Relaxed structures from a DFT study of the Si vacancy on Si-terminated C49 TiSi2(021)

They can include metastable forms and reference structures, such as a clean host or a free molecule. Learned potentials proposed many of the starting structures, and made any amorphous part.

A slab (Si59Ti30), relaxed in r2SCAN with the first 35 atoms held:
89
Lattice="8.8173 7.6398 0 -8.8173 7.6398 0 0 0 24" pbc="T T F"
Si -1.763 3.046 6.5
Si 1.764 3.046 6.5
Si -3.527 10.686 6.5
Si 0 10.686 6.5
Si 3.527 10.686 6.5
Si -7.054 7.56 6.866
Si -3.527 7.56 6.866
Si 0 7.56 6.866
Si 3.527 7.56 6.866
Si 7.054 7.56 6.866
Ti -3.527 4.977 7.518
Ti 0 4.977 7.518
Ti 3.527 4.976 7.518
Ti -1.763 12.616 7.518
Ti 1.763 12.616 7.518
Ti 0 1.678 7.794
Ti -5.29 9.318 7.794
Ti -1.763 9.318 7.794
Ti 1.763 9.318 7.794
Ti 5.29 9.318 7.794
Si -5.29 6.735 8.446
Si -1.764 6.735 8.446
Si 1.764 6.735 8.446
Si 5.29 6.735 8.446
Si 0 14.375 8.446
Si -1.763 3.609 8.812
Si 1.763 3.609 8.812
Si -3.527 11.248 8.812
Si 0 11.248 8.812
Si 3.527 11.248 8.812
Si -7.054 9.022 9.653
Si -3.527 9.022 9.653
Si 0 9.022 9.653
Si 3.527 9.022 9.653
Si 7.054 9.022 9.653
Si -3.527 5.903 10.048
Si -0.005 5.902 10.034
Si 3.528 5.889 10.035
Si -1.765 13.529 10.035
Si 1.768 13.541 10.034
Ti -3.527 3.321 10.657
Ti -0.005 3.324 10.656
Ti 3.527 3.317 10.673
Ti -1.763 10.957 10.673
Ti 1.769 10.964 10.656
Ti -0.002 0.029 10.981
Ti -5.271 7.671 11.008
Ti -1.782 7.671 11.008
Ti 1.766 7.669 10.981
Ti 5.29 7.666 10.98
Si -5.29 5.088 11.615
Si -1.763 5.088 11.615
Si 1.763 5.086 11.619
Si 5.29 5.078 11.627
Si 0 12.726 11.619
Si -1.768 2.013 11.998
Si 1.741 2.015 11.985
Si -3.527 9.611 12.005
Si 0.022 9.655 11.985
Si 3.531 9.653 11.998
Si -7.06 7.443 12.814
Si 0.007 7.443 12.815
Si 3.532 7.437 12.827
Si 7.049 7.438 12.826
Si -3.527 7.516 13.095
Si -3.527 4.231 13.263
Si 0.006 4.196 13.27
Si 3.526 4.222 13.267
Si 1.758 11.836 13.27
Si -1.762 11.861 13.267
Ti -0.004 1.603 13.835
Ti 1.768 9.243 13.835
Ti -5.338 9.299 13.814
Ti -1.716 9.298 13.814
Ti 5.291 9.252 13.837
Ti -5.357 5.996 14.041
Ti -1.697 5.996 14.041
Ti 1.752 6.039 14.089
Ti 5.29 6.024 14.095
Ti 0.012 13.679 14.088
Si -1.781 3.51 14.79
Si 1.773 3.518 14.792
Si -3.527 11.095 14.765
Si -0.01 11.157 14.792
Si 3.545 11.15 14.79
Si -7 7.685 15.117
Si -0.054 7.685 15.117
Si 3.525 7.677 15.12
Si 7.056 7.676 15.12

A slab (Si59Ti30), relaxed in r2SCAN with the first 35 atoms held:
89
Lattice="8.8173 7.6398 0 -8.8173 7.6398 0 0 0 24" pbc="T T F"
Si -1.763 3.046 6.5
Si 1.764 3.046 6.5
Si -3.527 10.686 6.5
Si 0 10.686 6.5
Si 3.527 10.686 6.5
Si -7.054 7.56 6.866
Si -3.527 7.56 6.866
Si 0 7.56 6.866
Si 3.527 7.56 6.866
Si 7.054 7.56 6.866
Ti -3.527 4.977 7.518
Ti 0 4.977 7.518
Ti 3.527 4.976 7.518
Ti -1.763 12.616 7.518
Ti 1.763 12.616 7.518
Ti 0 1.678 7.794
Ti -5.29 9.318 7.794
Ti -1.763 9.318 7.794
Ti 1.763 9.318 7.794
Ti 5.29 9.318 7.794
Si -5.29 6.735 8.446
Si -1.764 6.735 8.446
Si 1.764 6.735 8.446
Si 5.29 6.735 8.446
Si 0 14.375 8.446
Si -1.763 3.609 8.812
Si 1.763 3.609 8.812
Si -3.527 11.248 8.812
Si 0 11.248 8.812
Si 3.527 11.248 8.812
Si -7.054 9.022 9.653
Si -3.527 9.022 9.653
Si 0 9.022 9.653
Si 3.527 9.022 9.653
Si 7.054 9.022 9.653
Si -3.536 5.893 10.035
Si -0.008 5.908 10.017
Si 3.528 5.905 10.037
Si -1.754 13.545 10.023
Si 1.762 13.531 10.043
Ti 3.527 3.3 10.645
Ti -1.76 10.959 10.647
Ti -3.527 3.318 10.678
Ti 0 3.329 10.664
Ti 1.765 10.961 10.679
Ti -0.001 0.025 10.997
Ti -5.287 7.671 10.995
Ti -1.762 7.673 10.997
Ti 1.785 7.673 10.989
Ti 5.271 7.664 11.001
Si -5.292 5.079 11.64
Si -1.774 5.091 11.619
Si 1.743 5.094 11.603
Si 5.313 5.082 11.61
Si -0.02 12.712 11.645
Si -1.754 1.988 11.984
Si 1.758 1.993 11.997
Si 0 9.628 11.974
Si 3.53 9.604 12.003
Si -3.512 9.652 12.02
Si -7.052 7.428 12.844
Si -3.526 7.439 12.847
Si 0.036 7.399 12.811
Si 7.028 7.406 12.823
Si 3.515 4.247 13.03
Si 3.53 7.508 13.069
Si -0.028 4.234 13.228
Si -1.784 11.84 13.237
Si -3.529 4.23 13.278
Si 1.763 11.868 13.287
Ti -1.686 9.223 13.825
Ti 1.724 9.294 13.817
Ti 5.33 9.305 13.827
Ti -0.026 1.603 13.852
Ti -5.303 9.271 13.854
Ti 5.274 5.949 14.05
Ti -5.273 6.044 14.108
Ti 1.76 5.96 14.052
Ti -1.756 6.055 14.093
Ti -0.016 13.689 14.109
Si 1.608 3.365 14.796
Si -1.752 3.519 14.787
Si 3.527 11.108 14.78
Si -0.025 11.152 14.769
Si 0.099 7.646 15.113
Si 6.943 7.631 15.123
Si -7.055 7.7 15.135
Si -3.508 7.782 15.14
Si 3.726 4.121 15.343

A slab (Si59Ti30), relaxed in r2SCAN with the first 35 atoms held:
89
Lattice="8.8173 7.6398 0 -8.8173 7.6398 0 0 0 24" pbc="T T F"
Si -1.763 3.046 6.5
Si 1.764 3.046 6.5
Si -3.527 10.686 6.5
Si 0 10.686 6.5
Si 3.527 10.686 6.5
Si -7.054 7.56 6.866
Si -3.527 7.56 6.866
Si 0 7.56 6.866
Si 3.527 7.56 6.866
Si 7.054 7.56 6.866
Ti -3.527 4.977 7.518
Ti 0 4.977 7.518
Ti 3.527 4.976 7.518
Ti -1.763 12.616 7.518
Ti 1.763 12.616 7.518
Ti 0 1.678 7.794
Ti -5.29 9.318 7.794
Ti -1.763 9.318 7.794
Ti 1.763 9.318 7.794
Ti 5.29 9.318 7.794
Si -5.29 6.735 8.446
Si -1.764 6.735 8.446
Si 1.764 6.735 8.446
Si 5.29 6.735 8.446
Si 0 14.375 8.446
Si -1.763 3.609 8.812
Si 1.763 3.609 8.812
Si -3.527 11.248 8.812
Si 0 11.248 8.812
Si 3.527 11.248 8.812
Si -7.054 9.022 9.653
Si -3.527 9.022 9.653
Si 0 9.022 9.653
Si 3.527 9.022 9.653
Si 7.054 9.022 9.653
Si -3.527 5.892 10.043
Si 0.006 5.89 10.04
Si 3.523 5.888 10.03
Si -1.76 13.528 10.03
Si 1.758 13.53 10.04
Ti -3.527 3.323 10.666
Ti 0 3.324 10.67
Ti 3.53 3.313 10.659
Ti -1.767 10.953 10.659
Ti 1.763 10.964 10.67
Ti -0.003 0.022 10.972
Ti -5.287 7.672 10.99
Ti -1.767 7.672 10.99
Ti 1.766 7.662 10.972
Ti 5.29 7.655 10.982
Si -5.297 5.083 11.633
Si -1.757 5.083 11.633
Si 1.789 5.064 11.646
Si 5.29 5.067 11.625
Si -0.026 12.704 11.647
Si -1.763 2.012 11.997
Si 1.751 1.989 11.988
Si 0.012 9.628 11.988
Si -3.527 9.663 12.034
Si 3.527 9.651 11.997
Si -7.076 7.401 12.816
Si -3.527 7.439 12.844
Si 0.022 7.401 12.816
Si 3.523 7.429 12.813
Si 7.058 7.428 12.813
Si -3.527 4.213 13.276
Si 0.012 4.193 13.298
Si 3.565 4.195 13.254
Si -1.802 11.835 13.254
Si 1.751 11.833 13.298
Ti -0.007 1.593 13.825
Ti -5.349 9.21 13.819
Ti -1.705 9.21 13.819
Ti 1.771 9.233 13.825
Ti 5.29 9.257 13.827
Ti 5.29 6.065 14.046
Ti -5.279 6.031 14.099
Ti -1.775 6.03 14.099
Ti 1.78 6.009 14.108
Ti -0.017 13.649 14.108
Si -1.765 3.5 14.805
Si 1.811 3.473 14.787
Si -0.048 11.113 14.787
Si 3.529 11.139 14.805
Si -7.065 7.648 15.111
Si 0.011 7.648 15.111
Si 3.538 7.676 15.113
Si 7.043 7.676 15.113
Si -3.527 7.774 15.145
